Relaxed surfaces of AlLiZn2Ru16 (C2/m)

Miller indices refer to the conventional cell with roughly a = 9.4 Å, b = 5.4 Å, c = 21.2 Å, beta = 90.0°. A slab's termination, or an adsorbate's site, needn't be the most stable one. Unless it was free, the lattice is the bulk crystal's, which may come from another functional.

A (001) slab (2 Al, 2 Li, 32 Ru and 4 Zn atoms), relaxed in r2SCAN:
40
Lattice="5.4186 0 0 -2.7078 4.6936 0 0 0 33.5891" pbc="T T F"
Li 2.681 1.581 6.97
Zn -0.03 1.553 7.257
Al -1.398 3.937 7.323
Zn 1.351 3.943 7.257
Ru 1.35 0.806 9.385
Ru 4.029 0.803 9.389
Ru -0.012 3.137 9.376
Ru 2.687 3.122 9.385
Ru -0.022 1.578 11.466
Ru 2.693 1.574 11.488
Ru -1.372 3.922 11.454
Ru 1.333 3.924 11.466
Ru 1.335 0.792 13.589
Ru 4.047 0.792 13.591
Ru -0.019 3.141 13.586
Ru 2.692 3.142 13.589
Ru -0.02 1.574 15.732
Ru 2.692 1.575 15.732
Ru -1.373 3.923 15.73
Ru 1.338 3.924 15.732
Ru 1.335 0.791 17.857
Ru 4.046 0.793 17.859
Ru -0.019 3.141 17.857
Ru 2.693 3.141 17.857
Ru -0.019 1.574 20
Ru 2.692 1.575 20.003
Ru -1.374 3.923 19.999
Ru 1.338 3.924 20
Ru 1.34 0.791 22.123
Ru 4.045 0.794 22.135
Ru -0.02 3.141 22.101
Ru 2.695 3.138 22.123
Ru -0.014 1.594 24.204
Ru 2.685 1.579 24.213
Ru -1.356 3.913 24.2
Ru 1.323 3.91 24.204
Zn 1.323 0.772 26.332
Al 4.071 0.778 26.266
Zn 2.703 3.162 26.332
Li -0.008 3.134 26.619

A (001) slab with C added as an adsorbate (6 Al, 1 C, 6 Li, 96 Ru and 12 Zn atoms), relaxed in r2SCAN with the first 60 atoms held:
121
Lattice="-8.1264 4.6936 0 -0.0031 -9.3871 0 0 0 33.5891" pbc="T T F"
Li -5.449 -3.112 5.72
Li -0.03 -3.112 5.72
Li -2.738 1.581 5.72
Zn -0.033 -7.834 6.007
Zn -4.071 -5.444 6.007
Zn -2.741 -3.14 6.007
Zn -6.779 -0.75 6.007
Zn -1.36 -0.75 6.007
Zn -5.448 1.553 6.007
Al -1.401 -5.45 6.073
Al -4.109 -0.756 6.073
Al -6.817 3.937 6.073
Ru -2.734 -6.265 8.135
Ru -0.015 -6.25 8.126
Ru -6.78 -3.888 8.135
Ru -4.1 -3.891 8.139
Ru -1.361 -3.888 8.135
Ru -5.442 -1.572 8.135
Ru -2.723 -1.557 8.126
Ru -0.023 -1.572 8.135
Ru -6.808 0.803 8.139
Ru -4.069 0.806 8.135
Ru -1.39 0.803 8.139
Ru -5.431 3.137 8.126
Ru -0.025 -7.81 10.216
Ru -4.088 -5.463 10.216
Ru -1.375 -5.465 10.204
Ru -5.436 -3.119 10.238
Ru -2.733 -3.116 10.216
Ru -0.018 -3.119 10.238
Ru -6.796 -0.769 10.216
Ru -4.082 -0.772 10.204
Ru -1.378 -0.769 10.216
Ru -5.441 1.578 10.216
Ru -2.725 1.574 10.238
Ru -6.79 3.922 10.204
Ru -2.73 -6.245 12.339
Ru -0.022 -6.247 12.336
Ru -6.795 -3.902 12.339
Ru -4.083 -3.901 12.341
Ru -1.376 -3.902 12.339
Ru -5.437 -1.552 12.339
Ru -2.73 -1.553 12.336
Ru -0.019 -1.552 12.339
Ru -6.79 0.792 12.341
Ru -4.084 0.792 12.339
Ru -1.372 0.792 12.341
Ru -5.437 3.141 12.336
Ru -0.023 -7.813 14.482
Ru -4.084 -5.463 14.482
Ru -1.376 -5.464 14.48
Ru -5.438 -3.119 14.482
Ru -2.73 -3.12 14.482
Ru -0.019 -3.119 14.482
Ru -6.792 -0.77 14.482
Ru -4.084 -0.771 14.48
Ru -1.373 -0.77 14.482
Ru -5.438 1.574 14.482
Ru -2.727 1.575 14.482
Ru -6.792 3.923 14.48
Ru -2.727 -6.246 16.61
Ru -0.021 -6.247 16.617
Ru -6.793 -3.903 16.61
Ru -4.081 -3.901 16.611
Ru -1.371 -3.9 16.605
Ru -5.437 -1.552 16.61
Ru -2.727 -1.554 16.617
Ru -0.018 -1.557 16.605
Ru -6.793 0.794 16.607
Ru -4.083 0.791 16.61
Ru -1.371 0.791 16.611
Ru -5.436 3.14 16.617
Ru -1.374 -5.454 18.748
Ru -6.8 3.915 18.748
Ru -0.021 -7.81 18.753
Ru -4.086 -5.467 18.753
Ru -5.437 -3.12 18.752
Ru -2.72 -3.122 18.756
Ru -0.018 -3.119 18.776
Ru -6.794 -0.761 18.755
Ru -4.079 -0.774 18.751
Ru -1.366 -0.778 18.756
Ru -5.446 1.572 18.755
Ru -2.725 1.575 18.752
Ru -2.722 -6.242 20.858
Ru -0.029 -6.232 20.852
Ru -6.793 -3.91 20.858
Ru -4.08 -3.902 20.868
Ru -1.358 -3.895 20.891
Ru -5.431 -1.554 20.854
Ru -2.724 -1.557 20.862
Ru -0.016 -1.57 20.891
Ru -6.805 0.801 20.906
Ru -4.079 0.788 20.854
Ru -1.37 0.79 20.868
Ru -5.453 3.139 20.852
Ru -2.734 -7.808 22.927
Ru -0.015 -7.782 22.944
Ru -6.78 -5.462 22.948
Ru -4.107 -5.486 22.944
Ru -1.371 -5.479 22.948
Ru -5.443 -3.117 22.927
Ru -6.794 -0.802 22.943
Ru -5.411 1.592 22.943
Ru -2.732 -3.1 22.956
Ru -4.068 -0.78 22.951
Ru -1.391 -0.778 22.956
Ru -0.025 -3.115 23.318
Al -1.367 -8.507 25.004
Al -4.155 -3.953 25.004
Zn -2.789 -6.283 25.086
Zn -6.792 -3.831 25.086
Zn -5.377 -1.657 25.089
Al -6.417 0.577 25.069
Zn -3.962 0.792 25.089
Zn -1.684 -4.067 25.208
Zn -0.029 -1.202 25.208
C -8.071 1.532 25.328
Li -0.024 -6.136 25.373
Li -2.649 -1.6 25.378
Li -5.534 3.087 25.373

A (001) slab with C added as an adsorbate (6 Al, 1 C, 6 Li, 96 Ru and 12 Zn atoms), relaxed in r2SCAN with the first 60 atoms held:
121
Lattice="-8.1264 4.6936 0 -0.0031 -9.3871 0 0 0 33.5891" pbc="T T F"
Li -5.449 -3.112 5.72
Li -0.03 -3.112 5.72
Li -2.738 1.581 5.72
Zn -0.033 -7.834 6.007
Zn -4.071 -5.444 6.007
Zn -2.741 -3.14 6.007
Zn -6.779 -0.75 6.007
Zn -1.36 -0.75 6.007
Zn -5.448 1.553 6.007
Al -1.401 -5.45 6.073
Al -4.109 -0.756 6.073
Al -6.817 3.937 6.073
Ru -2.734 -6.265 8.135
Ru -0.015 -6.25 8.126
Ru -6.78 -3.888 8.135
Ru -4.1 -3.891 8.139
Ru -1.361 -3.888 8.135
Ru -5.442 -1.572 8.135
Ru -2.723 -1.557 8.126
Ru -0.023 -1.572 8.135
Ru -6.808 0.803 8.139
Ru -4.069 0.806 8.135
Ru -1.39 0.803 8.139
Ru -5.431 3.137 8.126
Ru -0.025 -7.81 10.216
Ru -4.088 -5.463 10.216
Ru -1.375 -5.465 10.204
Ru -5.436 -3.119 10.238
Ru -2.733 -3.116 10.216
Ru -0.018 -3.119 10.238
Ru -6.796 -0.769 10.216
Ru -4.082 -0.772 10.204
Ru -1.378 -0.769 10.216
Ru -5.441 1.578 10.216
Ru -2.725 1.574 10.238
Ru -6.79 3.922 10.204
Ru -2.73 -6.245 12.339
Ru -0.022 -6.247 12.336
Ru -6.795 -3.902 12.339
Ru -4.083 -3.901 12.341
Ru -1.376 -3.902 12.339
Ru -5.437 -1.552 12.339
Ru -2.73 -1.553 12.336
Ru -0.019 -1.552 12.339
Ru -6.79 0.792 12.341
Ru -4.084 0.792 12.339
Ru -1.372 0.792 12.341
Ru -5.437 3.141 12.336
Ru -0.023 -7.813 14.482
Ru -4.084 -5.463 14.482
Ru -1.376 -5.464 14.48
Ru -5.438 -3.119 14.482
Ru -2.73 -3.12 14.482
Ru -0.019 -3.119 14.482
Ru -6.792 -0.77 14.482
Ru -4.084 -0.771 14.48
Ru -1.373 -0.77 14.482
Ru -5.438 1.574 14.482
Ru -2.727 1.575 14.482
Ru -6.792 3.923 14.48
Ru -2.73 -6.245 16.617
Ru -0.021 -6.247 16.6
Ru -6.794 -3.904 16.617
Ru -4.081 -3.902 16.611
Ru -1.377 -3.902 16.617
Ru -5.435 -1.552 16.617
Ru -2.729 -1.553 16.612
Ru -0.018 -1.55 16.61
Ru -6.789 0.793 16.618
Ru -4.085 0.791 16.609
Ru -1.372 0.791 16.618
Ru -5.437 3.14 16.612
Ru -1.381 -5.461 18.748
Ru -5.436 -3.12 18.74
Ru -0.019 -3.115 18.74
Ru -2.729 1.574 18.74
Ru -0.021 -7.818 18.752
Ru -6.794 -5.461 18.757
Ru -4.081 -5.466 18.759
Ru -2.726 -3.12 18.759
Ru -6.787 -0.768 18.752
Ru -4.086 -0.773 18.757
Ru -1.373 -0.766 18.759
Ru -5.44 1.573 18.759
Ru -0.023 -6.246 20.808
Ru -2.73 -6.255 20.882
Ru -6.783 -3.902 20.883
Ru -4.077 -3.904 20.879
Ru -1.367 -3.896 20.882
Ru -5.43 -1.562 20.883
Ru -2.73 -1.55 20.853
Ru -0.016 -1.545 20.866
Ru -6.797 0.799 20.893
Ru -4.088 0.787 20.866
Ru -1.38 0.796 20.894
Ru -5.44 3.14 20.853
Ru -0.016 -7.877 22.993
Ru -6.777 -5.473 22.965
Ru -4.1 -5.481 22.969
Ru -1.444 -5.425 22.98
Ru -5.412 -3.133 22.971
Ru -2.723 -3.096 22.969
Ru -0.024 -3.082 22.97
Ru -4.067 -0.781 22.965
Ru -1.386 -0.781 22.972
Ru -6.733 -0.743 22.992
Ru -5.435 1.592 22.972
Ru -2.761 1.561 22.97
C -0.046 -6.231 23.974
Al -4.013 -3.942 25.034
Zn -2.771 -6.274 25.139
Zn -6.75 -3.943 25.14
Zn -1.372 -3.853 25.139
Zn -5.38 -1.571 25.14
Zn -0.006 -1.481 25.102
Zn -4.139 0.745 25.102
Al -6.784 0.797 25.066
Al -1.373 0.783 25.066
Li -2.715 -1.557 25.378
Li -5.427 3.13 25.378
Li -0.002 -6.259 26.151

A (001) slab with O added as an adsorbate (6 Al, 6 Li, 1 O, 96 Ru and 12 Zn atoms), relaxed in r2SCAN with the first 60 atoms held:
121
Lattice="-8.1264 4.6936 0 -0.0031 -9.3871 0 0 0 33.5891" pbc="T T F"
Li -5.449 -3.112 5.72
Li -0.03 -3.112 5.72
Li -2.738 1.581 5.72
Zn -0.033 -7.834 6.007
Zn -4.071 -5.444 6.007
Zn -2.741 -3.14 6.007
Zn -6.779 -0.75 6.007
Zn -1.36 -0.75 6.007
Zn -5.448 1.553 6.007
Al -1.401 -5.45 6.073
Al -4.109 -0.756 6.073
Al -6.817 3.937 6.073
Ru -2.734 -6.265 8.135
Ru -0.015 -6.25 8.126
Ru -6.78 -3.888 8.135
Ru -4.1 -3.891 8.139
Ru -1.361 -3.888 8.135
Ru -5.442 -1.572 8.135
Ru -2.723 -1.557 8.126
Ru -0.023 -1.572 8.135
Ru -6.808 0.803 8.139
Ru -4.069 0.806 8.135
Ru -1.39 0.803 8.139
Ru -5.431 3.137 8.126
Ru -0.025 -7.81 10.216
Ru -4.088 -5.463 10.216
Ru -1.375 -5.465 10.204
Ru -5.436 -3.119 10.238
Ru -2.733 -3.116 10.216
Ru -0.018 -3.119 10.238
Ru -6.796 -0.769 10.216
Ru -4.082 -0.772 10.204
Ru -1.378 -0.769 10.216
Ru -5.441 1.578 10.216
Ru -2.725 1.574 10.238
Ru -6.79 3.922 10.204
Ru -2.73 -6.245 12.339
Ru -0.022 -6.247 12.336
Ru -6.795 -3.902 12.339
Ru -4.083 -3.901 12.341
Ru -1.376 -3.902 12.339
Ru -5.437 -1.552 12.339
Ru -2.73 -1.553 12.336
Ru -0.019 -1.552 12.339
Ru -6.79 0.792 12.341
Ru -4.084 0.792 12.339
Ru -1.372 0.792 12.341
Ru -5.437 3.141 12.336
Ru -0.023 -7.813 14.482
Ru -4.084 -5.463 14.482
Ru -1.376 -5.464 14.48
Ru -5.438 -3.119 14.482
Ru -2.73 -3.12 14.482
Ru -0.019 -3.119 14.482
Ru -6.792 -0.77 14.482
Ru -4.084 -0.771 14.48
Ru -1.373 -0.77 14.482
Ru -5.438 1.574 14.482
Ru -2.727 1.575 14.482
Ru -6.792 3.923 14.48
Ru -2.728 -6.247 16.61
Ru -0.02 -6.248 16.608
Ru -6.793 -3.903 16.61
Ru -4.083 -3.9 16.611
Ru -1.375 -3.903 16.61
Ru -5.436 -1.553 16.611
Ru -2.727 -1.553 16.61
Ru -0.018 -1.552 16.609
Ru -6.789 0.792 16.612
Ru -4.082 0.791 16.609
Ru -1.372 0.792 16.612
Ru -5.437 3.14 16.61
Ru -1.379 -5.466 18.75
Ru -2.727 -7.81 18.76
Ru -0.023 -7.816 18.754
Ru -4.083 -5.464 18.752
Ru -5.436 -3.116 18.758
Ru -2.729 -3.118 18.752
Ru -0.018 -3.118 18.756
Ru -6.786 -0.771 18.753
Ru -4.08 -0.77 18.75
Ru -1.368 -0.77 18.758
Ru -5.436 1.575 18.751
Ru -6.794 3.921 18.755
Ru -0.023 -6.241 20.844
Ru -2.731 -6.247 20.887
Ru -6.786 -3.909 20.873
Ru -4.082 -3.895 20.875
Ru -1.374 -3.909 20.866
Ru -5.425 -1.552 20.888
Ru -2.722 -1.55 20.859
Ru -0.014 -1.556 20.889
Ru -6.786 0.789 20.876
Ru -4.079 0.794 20.869
Ru -1.377 0.79 20.892
Ru -5.443 3.142 20.852
Ru -4.11 -5.466 22.94
Ru -8.128 -3.086 22.902
Ru -0.025 -3.147 22.936
Ru -4.055 -0.773 22.945
Ru -2.728 -7.799 22.991
Ru -6.776 -5.46 22.984
Ru -1.345 -5.481 22.959
Ru -5.459 -3.112 22.976
Ru -2.72 -3.1 22.953
Ru -6.816 -0.795 22.961
Ru -1.38 -0.773 22.999
Ru -5.433 1.595 22.953
Al -1.394 -8.579 25.042
Al -4.052 -3.905 25.017
Zn -0.009 -1.643 25.038
Al -6.775 0.753 25.013
Zn -2.778 -6.174 25.058
Zn -6.744 -3.9 25.144
Zn -1.381 -3.935 25.085
Zn -5.395 -1.501 25.069
Zn -4.112 0.781 25.09
Li -2.731 -1.581 25.346
Li -5.422 3.113 25.351
Li -0.036 -6.252 25.961
O -0.177 -8.037 26.153

A (001) slab with O added as an adsorbate (6 Al, 6 Li, 1 O, 96 Ru and 12 Zn atoms), relaxed in r2SCAN with the first 60 atoms held:
121
Lattice="-8.1264 4.6936 0 -0.0031 -9.3871 0 0 0 33.5891" pbc="T T F"
Li -5.449 -3.112 5.72
Li -0.03 -3.112 5.72
Li -2.738 1.581 5.72
Zn -0.033 -7.834 6.007
Zn -4.071 -5.444 6.007
Zn -2.741 -3.14 6.007
Zn -6.779 -0.75 6.007
Zn -1.36 -0.75 6.007
Zn -5.448 1.553 6.007
Al -1.401 -5.45 6.073
Al -4.109 -0.756 6.073
Al -6.817 3.937 6.073
Ru -2.734 -6.265 8.135
Ru -0.015 -6.25 8.126
Ru -6.78 -3.888 8.135
Ru -4.1 -3.891 8.139
Ru -1.361 -3.888 8.135
Ru -5.442 -1.572 8.135
Ru -2.723 -1.557 8.126
Ru -0.023 -1.572 8.135
Ru -6.808 0.803 8.139
Ru -4.069 0.806 8.135
Ru -1.39 0.803 8.139
Ru -5.431 3.137 8.126
Ru -0.025 -7.81 10.216
Ru -4.088 -5.463 10.216
Ru -1.375 -5.465 10.204
Ru -5.436 -3.119 10.238
Ru -2.733 -3.116 10.216
Ru -0.018 -3.119 10.238
Ru -6.796 -0.769 10.216
Ru -4.082 -0.772 10.204
Ru -1.378 -0.769 10.216
Ru -5.441 1.578 10.216
Ru -2.725 1.574 10.238
Ru -6.79 3.922 10.204
Ru -2.73 -6.245 12.339
Ru -0.022 -6.247 12.336
Ru -6.795 -3.902 12.339
Ru -4.083 -3.901 12.341
Ru -1.376 -3.902 12.339
Ru -5.437 -1.552 12.339
Ru -2.73 -1.553 12.336
Ru -0.019 -1.552 12.339
Ru -6.79 0.792 12.341
Ru -4.084 0.792 12.339
Ru -1.372 0.792 12.341
Ru -5.437 3.141 12.336
Ru -0.023 -7.813 14.482
Ru -4.084 -5.463 14.482
Ru -1.376 -5.464 14.48
Ru -5.438 -3.119 14.482
Ru -2.73 -3.12 14.482
Ru -0.019 -3.119 14.482
Ru -6.792 -0.77 14.482
Ru -4.084 -0.771 14.48
Ru -1.373 -0.77 14.482
Ru -5.438 1.574 14.482
Ru -2.727 1.575 14.482
Ru -6.792 3.923 14.48
Ru -2.728 -6.246 16.609
Ru -0.021 -6.247 16.609
Ru -6.794 -3.903 16.608
Ru -4.081 -3.901 16.61
Ru -1.374 -3.901 16.61
Ru -5.437 -1.552 16.609
Ru -2.728 -1.555 16.61
Ru -0.018 -1.555 16.609
Ru -6.792 0.793 16.612
Ru -4.083 0.791 16.608
Ru -1.372 0.792 16.611
Ru -5.437 3.14 16.609
Ru -0.023 -7.815 18.753
Ru -4.084 -5.465 18.753
Ru -1.377 -5.461 18.752
Ru -5.436 -3.12 18.75
Ru -2.726 -3.121 18.759
Ru -0.019 -3.12 18.765
Ru -6.792 -0.767 18.757
Ru -4.084 -0.771 18.752
Ru -1.372 -0.771 18.756
Ru -5.443 1.572 18.756
Ru -2.729 1.575 18.751
Ru -6.794 3.92 18.752
Ru -0.027 -6.243 20.845
Ru -2.726 -6.249 20.87
Ru -6.79 -3.904 20.872
Ru -4.079 -3.902 20.887
Ru -1.368 -3.908 20.888
Ru -5.434 -1.56 20.864
Ru -2.734 -1.554 20.864
Ru -0.019 -1.551 20.872
Ru -6.797 0.793 20.899
Ru -4.086 0.792 20.875
Ru -1.377 0.794 20.887
Ru -5.436 3.139 20.859
Ru -0.014 -7.782 22.945
Ru -6.766 -5.454 22.947
Ru -4.061 -0.783 22.941
Ru -4.102 -5.482 22.952
Ru -1.354 -5.481 22.962
Ru -5.44 -3.122 22.951
Ru -2.706 -3.105 22.982
Ru -0.029 -3.111 22.987
Ru -6.807 -0.797 22.955
Ru -1.399 -0.765 22.953
Ru -5.441 1.591 22.974
Ru -2.742 1.574 22.959
Al -1.352 -8.495 25.025
Al -4.06 -3.943 25.022
Zn -0.018 -1.38 25.027
Al -6.846 0.674 25.039
Zn -2.79 -6.273 25.072
Zn -6.809 -3.824 25.095
Zn -5.379 -1.59 25.052
Zn -4.13 0.75 25.083
Zn -1.413 -3.944 25.159
Li -5.464 3.137 25.348
Li -2.711 -1.524 25.365
Li -0.056 -6.123 26.259
O -8.001 0.377 26.306

A (001) slab (6 Al, 6 Li, 96 Ru and 12 Zn atoms), relaxed in r2SCAN with the first 60 atoms held:
120
Lattice="-8.1264 4.6936 0 -0.0031 -9.3871 0 0 0 33.5891" pbc="T T F"
Li -5.449 -3.112 5.72
Li -0.03 -3.112 5.72
Li -2.738 1.581 5.72
Zn -0.033 -7.834 6.007
Zn -4.071 -5.444 6.007
Zn -2.741 -3.14 6.007
Zn -6.779 -0.75 6.007
Zn -1.36 -0.75 6.007
Zn -5.448 1.553 6.007
Al -1.401 -5.45 6.073
Al -4.109 -0.756 6.073
Al -6.817 3.937 6.073
Ru -2.734 -6.265 8.135
Ru -0.015 -6.25 8.126
Ru -6.78 -3.888 8.135
Ru -4.1 -3.891 8.139
Ru -1.361 -3.888 8.135
Ru -5.442 -1.572 8.135
Ru -2.723 -1.557 8.126
Ru -0.023 -1.572 8.135
Ru -6.808 0.803 8.139
Ru -4.069 0.806 8.135
Ru -1.39 0.803 8.139
Ru -5.431 3.137 8.126
Ru -0.025 -7.81 10.216
Ru -4.088 -5.463 10.216
Ru -1.375 -5.465 10.204
Ru -5.436 -3.119 10.238
Ru -2.733 -3.116 10.216
Ru -0.018 -3.119 10.238
Ru -6.796 -0.769 10.216
Ru -4.082 -0.772 10.204
Ru -1.378 -0.769 10.216
Ru -5.441 1.578 10.216
Ru -2.725 1.574 10.238
Ru -6.79 3.922 10.204
Ru -2.73 -6.245 12.339
Ru -0.022 -6.247 12.336
Ru -6.795 -3.902 12.339
Ru -4.083 -3.901 12.341
Ru -1.376 -3.902 12.339
Ru -5.437 -1.552 12.339
Ru -2.73 -1.553 12.336
Ru -0.019 -1.552 12.339
Ru -6.79 0.792 12.341
Ru -4.084 0.792 12.339
Ru -1.372 0.792 12.341
Ru -5.437 3.141 12.336
Ru -0.023 -7.813 14.482
Ru -4.084 -5.463 14.482
Ru -1.376 -5.464 14.48
Ru -5.438 -3.119 14.482
Ru -2.73 -3.12 14.482
Ru -0.019 -3.119 14.482
Ru -6.792 -0.77 14.482
Ru -4.084 -0.771 14.48
Ru -1.373 -0.77 14.482
Ru -5.438 1.574 14.482
Ru -2.727 1.575 14.482
Ru -6.792 3.923 14.48
Ru -2.729 -6.246 16.61
Ru -0.021 -6.247 16.611
Ru -6.793 -3.902 16.61
Ru -4.083 -3.901 16.612
Ru -1.375 -3.902 16.61
Ru -5.436 -1.553 16.61
Ru -2.729 -1.554 16.611
Ru -0.018 -1.553 16.61
Ru -6.791 0.793 16.612
Ru -4.082 0.791 16.61
Ru -1.372 0.793 16.612
Ru -5.437 3.14 16.611
Ru -0.022 -7.814 18.755
Ru -4.083 -5.463 18.755
Ru -1.377 -5.464 18.753
Ru -5.437 -3.119 18.756
Ru -2.73 -3.121 18.755
Ru -0.019 -3.119 18.756
Ru -6.791 -0.769 18.755
Ru -4.085 -0.77 18.752
Ru -1.372 -0.769 18.755
Ru -5.438 1.573 18.755
Ru -2.727 1.575 18.756
Ru -6.793 3.923 18.753
Ru -2.726 -6.249 20.874
Ru -0.023 -6.246 20.852
Ru -6.79 -3.903 20.874
Ru -4.085 -3.9 20.885
Ru -1.372 -3.903 20.874
Ru -5.434 -1.555 20.874
Ru -2.731 -1.552 20.851
Ru -0.016 -1.555 20.874
Ru -6.793 0.794 20.885
Ru -4.08 0.79 20.874
Ru -1.374 0.794 20.885
Ru -5.439 3.141 20.851
Ru -0.017 -7.794 22.955
Ru -4.098 -5.479 22.956
Ru -1.36 -5.474 22.952
Ru -5.445 -3.114 22.965
Ru -2.724 -3.099 22.956
Ru -0.027 -3.114 22.965
Ru -6.806 -0.784 22.955
Ru -4.067 -0.781 22.952
Ru -1.388 -0.785 22.956
Ru -5.432 1.594 22.956
Ru -2.735 1.579 22.965
Ru -6.775 3.913 22.953
Al -4.057 -3.916 25.016
Al -6.766 0.779 25.016
Al -1.348 0.778 25.016
Zn -2.721 -6.227 25.083
Zn -6.805 -3.918 25.084
Zn -1.387 -3.918 25.084
Zn -5.429 -1.534 25.084
Zn -0.01 -1.534 25.084
Zn -4.097 0.774 25.084
Li -0.013 -6.252 25.368
Li -2.72 -1.559 25.37
Li -5.428 3.135 25.37
